Relaxed surfaces of PbTi3O7 (I-4m2)

Miller indices refer to the conventional cell with roughly a = 3.8 Å, c = 17.4 Å. A slab's termination, or an adsorbate's site, needn't be the most stable one. Unless it was free, the lattice is the bulk crystal's, which may come from another functional.

A (001) slab (28 O, 4 Pb and 12 Ti atoms), relaxed in r2SCAN with the first 24 atoms held:
44
Lattice="3.8486 0 0 0 7.6972 0 0 0 31.9932" pbc="T T F"
Ti 0 0 11.673
Ti 0 3.849 11.673
O 1.924 0 12.018
O 1.924 3.849 12.018
O 0 0 13.67
O 0 3.849 13.67
Ti 1.924 0 13.988
Ti 1.924 3.849 13.988
O 1.924 1.924 14.203
O 1.924 5.773 14.203
O 1.924 0 15.997
Pb 0 1.924 15.997
O 1.924 3.849 15.997
Pb 0 5.773 15.997
O 0 0 17.791
O 0 3.849 17.791
Ti 1.924 0 18.005
Ti 1.924 3.849 18.005
O 1.924 1.924 18.323
O 1.924 5.773 18.323
O 1.924 0 19.975
O 1.924 3.849 19.975
Ti 1.924 1.924 20.32
Ti 1.924 5.773 20.32
Pb 1.924 7.253 7.32
O 0 6.03 7.446
O 1.924 1.833 8.858
O 1.924 5.914 9.173
Ti 0 5.697 9.297
Ti 0 1.905 9.427
O 0 0.036 9.716
O 0 3.823 9.696
O 0 1.928 11.288
O 0 5.762 11.355
O 0 1.927 20.686
O 0 5.771 20.685
O 1.924 1.846 22.29
O 1.924 5.846 22.289
Ti 0 2.142 22.673
Ti 0 5.553 22.671
O 0 3.847 23.16
O 0 1.281 24.227
O 0 6.418 24.222
Pb 1.924 0.001 24.925

A (100) slab (42 O, 6 Pb and 18 Ti atoms), relaxed in r2SCAN with the first 22 atoms held:
66
Lattice="3.8486 0 0 0 17.2932 0 0 0 24.3215" pbc="T T F"
O 1.924 2.529 11.199
Pb 0 4.323 11.199
O 1.924 6.65 11.199
Ti 1.924 8.647 11.199
O 0 8.991 11.199
O 1.924 10.643 11.199
Ti 0 10.962 11.199
O 0 12.97 11.199
O 1.924 14.764 11.199
Ti 0 14.978 11.199
O 0 16.948 11.199
Ti 0 0 13.123
O 1.924 0.345 13.123
O 0 1.996 13.123
Ti 1.924 2.315 13.123
O 1.924 4.323 13.123
O 0 6.117 13.123
Ti 1.924 6.332 13.123
O 1.924 8.302 13.123
O 0 11.176 13.123
Pb 1.924 12.97 13.123
O 0 15.297 13.123
O 0 9.014 7.108
O 1.924 14.834 7.128
O 1.924 10.687 7.18
Pb 0 4.12 7.262
O 1.924 6.806 7.313
O 0 12.89 7.349
O 1.924 2.758 7.428
Ti 0 15.067 7.362
O 0 16.875 7.408
Ti 1.924 8.613 7.491
Ti 0 11.043 7.491
Pb 1.924 13.119 9.098
Ti 0 0.02 9.201
O 0 2.011 9.217
Ti 1.924 2.316 9.241
O 0 6.118 9.184
Ti 1.924 6.286 9.179
O 0 15.181 9.218
O 1.924 0.358 9.259
O 1.924 4.376 9.319
O 1.924 8.388 9.271
O 0 11.06 9.255
O 0 13.023 15.002
O 1.924 2.413 15.067
O 1.924 6.534 15.103
Ti 1.924 8.666 15.121
O 0 9.005 15.062
O 1.924 10.657 15.104
Ti 0 10.963 15.081
O 1.924 14.765 15.137
Ti 0 14.933 15.142
O 0 17.034 15.05
Pb 0 4.473 15.223
Ti 1.924 2.397 16.83
Ti 0 17.259 16.831
O 1.924 8.229 16.913
O 0 11.404 16.893
O 1.924 4.243 16.972
Ti 1.924 6.42 16.96
O 0 15.453 17.008
O 0 2.04 17.142
Pb 1.924 12.767 17.059
O 1.924 0.367 17.214
O 0 6.187 17.194

A (001) slab (14 O, 2 Pb and 6 Ti atoms), relaxed in r2SCAN with the first 10 atoms held:
22
Lattice="3.8486 0 0 0 3.8486 0 0 0 30.1992" pbc="T T F"
Ti 0 0 11.673
O 0 1.924 12.018
O 0 0 13.67
Ti 0 1.924 13.988
O 1.924 1.924 14.203
Pb 1.924 0 15.997
O 0 1.924 15.997
O 0 0 17.791
Ti 0 1.924 18.005
O 1.924 1.924 18.323
O 1.924 0 7.425
Pb 0 1.924 7.5
O 1.924 1.924 9.154
Ti 1.924 0 9.311
O 0 0 9.625
O 1.924 0 11.339
O 0 1.924 19.977
Ti 1.924 1.924 20.338
O 1.924 0 20.702
O 1.924 1.924 22.265
Ti 1.924 0 22.592
O 0 0 23.029

A (101) slab (21 O, 3 Pb and 9 Ti atoms), relaxed in r2SCAN with the first 11 atoms held:
33
Lattice="3.8486 0 0 -1.9243 8.8582 0 0 0 25.3457" pbc="T T F"
O 1.924 1.215 11.107
Pb 0 2.966 11.496
O 1.924 5.237 12.002
Ti 1.924 7.186 12.436
O 0 7.523 12.51
O 0 0.277 12.869
Ti 1.924 0.588 12.938
O 1.924 2.548 13.375
O 0 4.299 13.764
Ti 1.924 4.508 13.811
O 1.924 6.432 14.239
O 1.924 2.232 7.436
Pb 0 3.612 7.648
O 1.924 6.203 8.244
O 0 8.362 8.574
Ti 1.924 7.9 8.828
O 0 1.152 9.059
Ti 1.924 1.407 9.104
O 1.924 3.421 9.633
O 0 5.151 9.937
Ti 1.924 5.288 9.975
O 1.924 7.32 10.504
O 1.924 0.322 14.846
Pb 0 2.304 15.441
O 1.924 4.256 15.788
Ti 1.924 6.408 16.32
O 0 6.733 16.328
Ti 0 8.757 16.547
O 1.924 8.312 16.799
O 1.924 1.638 17.128
Ti 1.924 3.765 17.578
O 0 3.489 17.745
O 1.924 5.539 17.941

A (114) slab (35 O, 5 Pb and 15 Ti atoms), relaxed in r2SCAN with the first 20 atoms held:
55
Lattice="5.4427 0 0 2.7214 10.217 0 0 0 26.4112" pbc="T T F"
Ti 4.082 8.552 11.082
O 5.443 2.278 11.956
O 4.082 4.851 11.968
O 5.443 7.557 12.064
O 1.361 0.035 12.152
Pb 4.082 0.035 12.152
O 2.721 2.729 12.24
O 6.803 5.435 12.336
O 2.721 8.008 12.348
Ti 1.361 1.734 13.222
Ti 2.721 4.418 13.304
Ti 6.803 7.102 13.385
O 2.721 0.828 14.259
O 1.361 3.402 14.271
O 2.721 6.108 14.367
O 5.443 1.279 14.543
Pb 4.082 8.802 14.455
O 6.803 8.802 14.455
O 4.082 3.985 14.639
O 5.443 6.559 14.651
Pb 3.928 3.145 7.053
O 6.114 3.534 7.493
O 3.47 0.971 7.656
O 2.704 5.711 7.728
O 7.18 8.402 7.672
Ti 1.483 4.586 8.687
Ti 6.745 9.808 8.744
Ti 2.583 7.183 8.782
O 2.839 3.539 9.307
Pb 1.699 1.395 9.361
O 6.689 6.343 9.659
O 5.318 9.352 9.758
O 2.702 9.126 9.866
O 5.494 4.189 10.015
O 4.063 6.895 10.024
O 3.925 1.373 10.133
Ti 4.197 3.038 10.936
Ti 5.36 5.817 11.059
Ti 4.039 0.152 15.53
Ti 5.488 2.939 15.646
Ti 4.217 5.573 15.576
O 5.512 4.639 16.598
O 5.31 9.914 16.61
O 4.233 1.886 16.679
O 1.482 2.68 16.838
O 7.975 9.517 16.836
O 2.929 5.753 16.939
Ti 1.727 4.695 17.747
Ti 2.77 2.016 17.898
Ti 4.056 9.596 17.867
O 4.528 8.073 18.641
O 2.884 3.546 18.747
O 1.861 0.787 18.927
O 6.472 5.705 18.994
Pb 6.658 7.816 19.088
